Relaxed surfaces of TlInS2 (I4/mcm)

Miller indices refer to the conventional cell with roughly a = 7.7 Å, c = 6.8 Å. A slab's termination, or an adsorbate's site, needn't be the most stable one. Unless it was free, the lattice is the bulk crystal's, which may come from another functional.

A (110) slab (8 In, 16 S and 8 Tl atoms), relaxed in r2SCAN+rVV10 with the first 12 atoms held:
32
Lattice="6.4397 0 0 -2.9922 5.7023 0 0 0 36.4434" pbc="T T F"
In 3.22 0 15.466
S 5.671 0.465 15.466
S 2.492 2.387 15.466
In -1.496 2.851 15.466
S -0.634 4.277 17.324
Tl 0.862 1.426 18.222
Tl 2.586 4.277 18.222
S 4.082 1.426 19.12
In 3.22 0 20.977
In -1.496 2.851 20.977
S 0.955 3.316 20.977
S -2.224 5.238 20.977
Tl 0.862 1.426 7.525
S 4.082 1.426 8.094
In 4.82 2.899 9.941
S 0.884 3.237 9.937
S -2.153 5.317 9.937
In 0.351 5.654 9.941
S 4.082 1.426 11.82
Tl 0.862 1.426 12.631
Tl 2.586 4.277 12.791
S -0.634 4.277 13.608
S 4.082 1.426 22.835
Tl 0.862 1.426 23.652
Tl 2.586 4.277 23.812
S -0.634 4.277 24.624
In 3.096 0.048 26.502
S 5.6 0.386 26.506
S 2.563 2.465 26.506
In -1.373 2.803 26.502
S -0.634 4.277 28.35
Tl 2.586 4.277 28.918
